Relaxed structures from a DFT study of the etch step HBr(g) → Br (held as an anion, near the surface but with no covalent bond to it) + H (on 1 O) (HBr splitting its H-Br bond, starting over Hf and O) on amorphous HfO2 with 6.7 OH per nm²

They can include metastable forms and reference structures, such as a clean host or a free molecule. Learned potentials proposed many of the starting structures, and made any amorphous part.

A slab (BrH15Hf28O63), relaxed in r2SCAN+rVV10 with the first 49 atoms held:
107
Lattice="11.0452 0 0 -0.3012 10.8186 0 0 0 27.5" pbc="T T F"
H 3.936 6.808 6
O 4.147 7.473 6.655
H 0.503 1.544 7.021
H 2.618 3.776 7.005
O 1.034 0.885 7.479
O 1.971 3.436 7.627
H 6.892 8.544 7.691
O 1.544 9.102 7.869
O 9.528 8.735 8.066
Hf 3.057 7.979 8.209
H 4.377 10.627 8.22
O 2.018 6.307 8.3
O 4.565 9.685 8.312
O 6.901 8.257 8.61
Hf -0.088 9.996 8.559
O 10.165 4.413 8.75
Hf 2.333 1.742 8.914
O 4.261 1.958 8.916
Hf 1.026 4.792 8.981
H 6.879 6.044 8.958
O 9.872 0.572 9.287
O 6.962 5.309 9.578
O 7.571 2.533 9.751
Hf 8.725 8.243 9.782
O 1.72 0.124 9.932
Hf 5.617 9.168 10.042
O 1.548 3.061 10.13
Hf 8.717 4.309 10.109
O 3.958 7.954 10.117
Hf 5.618 2.347 10.356
O 9.403 6.454 10.389
O 10.53 9.066 10.431
O 5.564 0.263 10.567
Hf 8.797 1.012 10.78
O 7.66 9.826 10.836
O 0.983 5.385 10.872
O 5.046 4.194 10.951
O 6.887 7.56 10.973
O 9.74 2.813 11.215
Hf 6.206 5.764 11.69
O 1.466 8.172 11.661
Hf 0.733 10.249 11.7
Hf -0.152 6.857 11.828
Hf 0.517 3.438 11.92
O 7.726 4.499 11.956
O 4.279 2.079 12.061
O 6.846 1.814 12.203
Hf 3.387 7.977 12.179
O 5.192 9.052 12.168
O 9.956 0.166 12.262
O 0.983 1.48 12.338
O 4.174 6.113 12.331
O 2.793 10.182 12.546
Hf 5.153 0.298 12.637
O 10.289 5.037 12.582
Hf 7.383 8.693 12.747
Hf 4.032 3.994 12.783
O 9.404 8.087 12.799
O 2.086 3.91 13.16
O 6.73 6.888 13.472
O 6.696 10.455 13.49
Hf 7.475 3.129 13.606
O 5.782 4.264 13.614
O 0.445 9.906 13.726
O 0.369 6.87 13.92
Hf 10.782 1.066 13.985
O -0.076 3.157 14.203
O 3.007 8.112 14.236
O 8.857 1.734 14.271
O 4.439 0.125 14.532
Hf 10.231 5.136 14.562
O 8.283 4.724 14.802
Hf 10.164 8.611 14.751
O 7.948 8.748 14.842
Hf 2.247 10.084 14.762
H 5.775 4.895 14.943
O 3.219 5.231 15.045
Hf 7.906 0.135 15.144
O 1.556 1.227 15.068
O 6.553 1.867 15.069
O 3.889 2.848 15.199
Hf 1.868 3.321 15.15
Hf 7.421 6.689 15.381
Hf 1.922 6.796 15.367
O 9.623 10.523 15.386
O 9.49 6.836 15.695
O 0.753 5.037 15.787
O 5.866 5.343 15.858
O 0.985 8.625 15.851
Hf 4.913 1.351 16.066
O 3.099 10.713 16.703
O 6.232 10.729 16.704
Hf 4.176 4.716 16.843
O 6.705 7.64 16.985
H 6.134 9.815 17.025
O 2.363 3.582 17.226
O 2.931 6.501 17.182
H 10.011 6.678 17.215
H 2.492 10.791 17.444
O 5.044 2.834 17.551
H 1.67 4.115 17.638
H 6.219 7.105 17.626
H 2.722 6.891 18.034
H 5.489 2.972 18.39
O 4.926 5.314 18.587
Br 10.511 6.496 18.609
H 4.736 6.014 19.209

A slab (BrH15Hf28O63), relaxed in r2SCAN+rVV10 with the first 49 atoms held:
107
Lattice="11.0452 0 0 -0.3012 10.8186 0 0 0 27.5" pbc="T T F"
H 3.936 6.808 6
O 4.147 7.473 6.655
H 0.503 1.544 7.021
H 2.618 3.776 7.005
O 1.034 0.885 7.479
O 1.971 3.436 7.627
H 6.892 8.544 7.691
O 1.544 9.102 7.869
O 9.528 8.735 8.066
Hf 3.057 7.979 8.209
H 4.377 10.627 8.22
O 2.018 6.307 8.3
O 4.565 9.685 8.312
O 6.901 8.257 8.61
Hf -0.088 9.996 8.559
O 10.165 4.413 8.75
Hf 2.333 1.742 8.914
O 4.261 1.958 8.916
Hf 1.026 4.792 8.981
H 6.879 6.044 8.958
O 9.872 0.572 9.287
O 6.962 5.309 9.578
O 7.571 2.533 9.751
Hf 8.725 8.243 9.782
O 1.72 0.124 9.932
Hf 5.617 9.168 10.042
O 1.548 3.061 10.13
Hf 8.717 4.309 10.109
O 3.958 7.954 10.117
Hf 5.618 2.347 10.356
O 9.403 6.454 10.389
O 10.53 9.066 10.431
O 5.564 0.263 10.567
Hf 8.797 1.012 10.78
O 7.66 9.826 10.836
O 0.983 5.385 10.872
O 5.046 4.194 10.951
O 6.887 7.56 10.973
O 9.74 2.813 11.215
Hf 6.206 5.764 11.69
O 1.466 8.172 11.661
Hf 0.733 10.249 11.7
Hf -0.152 6.857 11.828
Hf 0.517 3.438 11.92
O 7.726 4.499 11.956
O 4.279 2.079 12.061
O 6.846 1.814 12.203
Hf 3.387 7.977 12.179
O 5.192 9.052 12.168
O 9.96 0.175 12.262
O 0.99 1.487 12.342
O 4.171 6.118 12.333
O 2.788 10.191 12.55
Hf 5.153 0.296 12.637
O 10.28 5.036 12.572
Hf 4.028 3.975 12.803
O 9.407 8.094 12.822
Hf 7.377 8.677 12.76
O 2.069 3.969 13.152
O 6.733 6.889 13.468
O 6.707 10.451 13.497
Hf 7.464 3.143 13.588
O 5.795 4.304 13.594
O 0.44 9.921 13.723
O 0.361 6.86 13.925
Hf 10.78 1.079 13.983
O -0.072 3.165 14.19
O 2.992 8.114 14.242
O 8.852 1.757 14.286
O 4.469 0.072 14.538
Hf 10.259 5.116 14.548
Hf 10.177 8.652 14.749
O 8.296 4.767 14.818
Hf 2.252 10.085 14.763
H 5.66 5.05 14.864
O 7.936 8.721 14.885
O 6.529 1.882 15.018
O 3.871 2.819 14.972
Hf 7.889 0.16 15.149
O 1.541 1.239 15.071
Hf 1.882 3.335 15.135
O 3.213 5.26 15.074
Hf 7.447 6.647 15.41
Hf 1.905 6.8 15.392
O 9.605 10.538 15.373
O 9.556 6.836 15.746
O 0.755 5.024 15.794
O 5.777 5.489 15.776
O 0.978 8.659 15.832
Hf 4.865 1.422 15.998
O 6.523 0.044 16.734
O 3.09 10.776 16.691
H 9.876 6.797 16.833
Hf 4.183 4.851 16.911
O 2.445 3.566 17.197
O 2.853 6.533 17.231
H 6.079 10.036 17.212
O 7.126 7.261 17.277
H 2.782 0.052 17.429
O 5.059 2.932 17.457
H 1.725 4.022 17.655
H 7.872 7.393 17.884
H 2.724 6.962 18.081
H 5.679 3.047 18.184
H 5.791 6.249 18.379
O 5.111 5.56 18.459
Br 10.344 6.827 18.538

A slab (BrH15Hf28O63), relaxed in r2SCAN+rVV10 with the first 49 atoms held:
107
Lattice="11.0452 0 0 -0.3012 10.8186 0 0 0 27.5" pbc="T T F"
H 3.936 6.808 6
O 4.147 7.473 6.655
H 0.503 1.544 7.021
H 2.618 3.776 7.005
O 1.034 0.885 7.479
O 1.971 3.436 7.627
H 6.892 8.544 7.691
O 1.544 9.102 7.869
O 9.528 8.735 8.066
Hf 3.057 7.979 8.209
H 4.377 10.627 8.22
O 2.018 6.307 8.3
O 4.565 9.685 8.312
O 6.901 8.257 8.61
Hf -0.088 9.996 8.559
O 10.165 4.413 8.75
Hf 2.333 1.742 8.914
O 4.261 1.958 8.916
Hf 1.026 4.792 8.981
H 6.879 6.044 8.958
O 9.872 0.572 9.287
O 6.962 5.309 9.578
O 7.571 2.533 9.751
Hf 8.725 8.243 9.782
O 1.72 0.124 9.932
Hf 5.617 9.168 10.042
O 1.548 3.061 10.13
Hf 8.717 4.309 10.109
O 3.958 7.954 10.117
Hf 5.618 2.347 10.356
O 9.403 6.454 10.389
O 10.53 9.066 10.431
O 5.564 0.263 10.567
Hf 8.797 1.012 10.78
O 7.66 9.826 10.836
O 0.983 5.385 10.872
O 5.046 4.194 10.951
O 6.887 7.56 10.973
O 9.74 2.813 11.215
Hf 6.206 5.764 11.69
O 1.466 8.172 11.661
Hf 0.733 10.249 11.7
Hf -0.152 6.857 11.828
Hf 0.517 3.438 11.92
O 7.726 4.499 11.956
O 4.279 2.079 12.061
O 6.846 1.814 12.203
Hf 3.387 7.977 12.179
O 5.192 9.052 12.168
O 9.978 0.185 12.251
O 1.003 1.501 12.342
O 4.193 6.132 12.346
O 2.8 10.197 12.542
Hf 5.125 0.28 12.634
O 10.277 5.054 12.622
Hf 4.041 3.961 12.824
O 9.425 8.136 12.789
Hf 7.39 8.696 12.759
O 2.075 3.997 13.138
Hf 7.467 3.104 13.53
O 6.828 6.894 13.526
O 6.686 10.472 13.484
O 5.826 4.332 13.572
O 0.463 9.94 13.728
O 0.409 6.891 13.918
Hf 10.793 1.091 13.988
O 8.862 1.756 14.236
O -0.052 3.18 14.215
O 3.018 8.151 14.246
O 4.459 0.126 14.542
Hf 10.285 5.208 14.604
Hf 10.162 8.653 14.743
H 5.761 5.056 14.809
Hf 2.254 10.128 14.779
O 3.886 2.835 14.895
O 8.312 4.57 14.931
O 7.951 8.839 14.863
O 6.552 1.933 15.023
Hf 7.894 0.181 15.137
O 1.562 1.257 15.073
Hf 1.89 3.351 15.11
O 3.218 5.28 15.06
Hf 1.932 6.859 15.377
O 9.628 10.57 15.386
Hf 7.372 6.884 15.545
O 9.44 6.877 15.534
O 5.821 5.503 15.733
O 0.78 5.06 15.81
H 8.176 4.351 15.894
O 0.988 8.677 15.855
Hf 4.889 1.467 16
O 3.397 0.021 16.706
O 6.493 0.031 16.67
Hf 4.224 4.915 16.835
O 6.398 8.014 16.861
H 6.064 9.915 16.949
O 2.571 3.515 17.148
O 2.838 6.555 17.222
H 2.785 0.139 17.438
O 5.228 3.081 17.378
H 5.882 7.515 17.518
H 6.13 3.273 17.684
H 1.887 3.856 17.736
Br 8.123 5.112 17.886
H 3.023 7.065 18.015
O 4.948 5.894 18.414
H 5.811 5.616 18.752

A slab (BrH15Hf28O63), relaxed in r2SCAN+rVV10 with the first 49 atoms held:
107
Lattice="11.0452 0 0 -0.3012 10.8186 0 0 0 27.5" pbc="T T F"
H 3.936 6.808 6
O 4.147 7.473 6.655
H 0.503 1.544 7.021
H 2.618 3.776 7.005
O 1.034 0.885 7.479
O 1.971 3.436 7.627
H 6.892 8.544 7.691
O 1.544 9.102 7.869
O 9.528 8.735 8.066
Hf 3.057 7.979 8.209
H 4.377 10.627 8.22
O 2.018 6.307 8.3
O 4.565 9.685 8.312
O 6.901 8.257 8.61
Hf -0.088 9.996 8.559
O 10.165 4.413 8.75
Hf 2.333 1.742 8.914
O 4.261 1.958 8.916
Hf 1.026 4.792 8.981
H 6.879 6.044 8.958
O 9.872 0.572 9.287
O 6.962 5.309 9.578
O 7.571 2.533 9.751
Hf 8.725 8.243 9.782
O 1.72 0.124 9.932
Hf 5.617 9.168 10.042
O 1.548 3.061 10.13
Hf 8.717 4.309 10.109
O 3.958 7.954 10.117
Hf 5.618 2.347 10.356
O 9.403 6.454 10.389
O 10.53 9.066 10.431
O 5.564 0.263 10.567
Hf 8.797 1.012 10.78
O 7.66 9.826 10.836
O 0.983 5.385 10.872
O 5.046 4.194 10.951
O 6.887 7.56 10.973
O 9.74 2.813 11.215
Hf 6.206 5.764 11.69
O 1.466 8.172 11.661
Hf 0.733 10.249 11.7
Hf -0.152 6.857 11.828
Hf 0.517 3.438 11.92
O 7.726 4.499 11.956
O 4.279 2.079 12.061
O 6.846 1.814 12.203
Hf 3.387 7.977 12.179
O 5.192 9.052 12.168
O 9.959 0.157 12.26
O 0.984 1.471 12.327
O 4.18 6.12 12.336
O 2.807 10.181 12.542
Hf 5.188 0.321 12.626
O 10.312 5.055 12.605
O 9.385 8.089 12.743
Hf 7.361 8.708 12.725
Hf 4.036 4.001 12.77
O 2.104 3.86 13.148
O 6.734 6.88 13.461
O 6.702 10.473 13.468
Hf 7.494 3.133 13.619
O 5.777 4.247 13.623
O 0.457 9.883 13.722
Hf 10.799 1.063 13.985
O 0.366 6.924 13.987
O 8.874 1.732 14.239
O -0.06 3.149 14.202
O 2.906 8.104 14.267
O 4.457 0.175 14.504
Hf 10.227 5.179 14.588
Hf 10.077 8.588 14.672
Hf 2.302 10.139 14.692
O 8.288 4.695 14.781
O 7.953 8.781 14.782
O 1.588 1.217 15.049
H 5.838 4.811 14.974
O 3.197 5.173 15.032
Hf 7.924 0.143 15.126
O 6.588 1.871 15.092
Hf 1.88 3.316 15.157
O 3.921 2.833 15.317
Hf 7.369 6.698 15.357
O 9.632 10.52 15.38
Hf 1.991 6.708 15.525
O 9.401 6.862 15.611
O 0.768 5.009 15.768
O 5.936 5.248 15.897
O 0.949 8.785 15.912
Hf 4.975 1.298 16.114
O 6.245 10.64 16.649
O 6.328 7.818 16.661
O 3.147 10.65 16.672
Hf 4.25 4.573 16.849
H 6.142 9.672 16.828
H 0.84 8.75 16.881
O 3.561 6.647 16.986
H 5.48 7.454 16.956
O 2.359 3.608 17.235
H 2.586 10.699 17.451
O 5.107 2.689 17.626
H 1.717 4.139 17.725
H 3.229 6.932 17.851
Br 0.868 6.927 18.239
H 5.375 2.887 18.529
O 4.753 4.954 18.729
H 4.686 5.745 19.263

A slab (BrH15Hf28O63), relaxed in r2SCAN+rVV10 with the first 49 atoms held:
107
Lattice="11.0452 0 0 -0.3012 10.8186 0 0 0 27.5" pbc="T T F"
H 3.936 6.808 6
O 4.147 7.473 6.655
H 0.503 1.544 7.021
H 2.618 3.776 7.005
O 1.034 0.885 7.479
O 1.971 3.436 7.627
H 6.892 8.544 7.691
O 1.544 9.102 7.869
O 9.528 8.735 8.066
Hf 3.057 7.979 8.209
H 4.377 10.627 8.22
O 2.018 6.307 8.3
O 4.565 9.685 8.312
O 6.901 8.257 8.61
Hf -0.088 9.996 8.559
O 10.165 4.413 8.75
Hf 2.333 1.742 8.914
O 4.261 1.958 8.916
Hf 1.026 4.792 8.981
H 6.879 6.044 8.958
O 9.872 0.572 9.287
O 6.962 5.309 9.578
O 7.571 2.533 9.751
Hf 8.725 8.243 9.782
O 1.72 0.124 9.932
Hf 5.617 9.168 10.042
O 1.548 3.061 10.13
Hf 8.717 4.309 10.109
O 3.958 7.954 10.117
Hf 5.618 2.347 10.356
O 9.403 6.454 10.389
O 10.53 9.066 10.431
O 5.564 0.263 10.567
Hf 8.797 1.012 10.78
O 7.66 9.826 10.836
O 0.983 5.385 10.872
O 5.046 4.194 10.951
O 6.887 7.56 10.973
O 9.74 2.813 11.215
Hf 6.206 5.764 11.69
O 1.466 8.172 11.661
Hf 0.733 10.249 11.7
Hf -0.152 6.857 11.828
Hf 0.517 3.438 11.92
O 7.726 4.499 11.956
O 4.279 2.079 12.061
O 6.846 1.814 12.203
Hf 3.387 7.977 12.179
O 5.192 9.052 12.168
O 9.917 0.166 12.267
O 0.982 1.469 12.314
O 4.157 6.13 12.379
O 2.787 10.193 12.53
Hf 5.176 0.303 12.629
O 10.324 5.11 12.683
Hf 7.416 8.725 12.742
Hf 4.034 3.927 12.786
O 9.467 8.076 12.832
O 2.082 4.01 13.168
O 6.757 6.934 13.455
O 6.674 10.467 13.508
Hf 7.459 3.16 13.604
O 5.806 4.376 13.551
O 0.414 9.917 13.702
Hf 10.728 1.057 13.959
O -0.061 3.145 14.063
O 0.468 6.826 14.237
O 8.829 1.759 14.283
O 3.053 8.213 14.293
O 4.403 0.308 14.485
Hf 10.198 5.146 14.69
Hf 2.248 10.205 14.699
O 3.907 3.043 14.823
O 8.272 4.728 14.796
Hf 10.164 8.624 14.806
O 7.977 8.814 14.812
H 5.762 4.938 14.88
O 1.546 1.224 15.025
O 6.503 1.962 15.037
Hf 1.809 3.254 15.096
Hf 7.851 0.192 15.168
Hf 7.373 6.798 15.373
O 9.593 10.568 15.399
O 2.581 5.189 15.569
Hf 2.023 7.166 15.649
O 9.403 6.858 15.659
O 5.78 5.432 15.788
O 1 8.912 15.885
Hf 4.772 1.572 16.016
O 0.218 4.184 16.232
O 6.41 0.095 16.675
O 3.138 10.784 16.652
Hf 4.141 4.809 16.833
O 6.445 7.852 16.772
O 2.913 2.922 17.027
H 0.43 4.768 16.997
O 3.756 6.997 16.951
H 5.529 7.592 16.972
H 5.943 10.013 17.005
H 6.386 3.321 17.198
O 5.45 3.124 17.314
H 2.534 10.758 17.4
H 2.483 2.788 17.878
H 3.536 7.14 17.882
Br 0.811 6.622 18.061
O 4.067 5.143 18.763
H 4.445 4.55 19.415
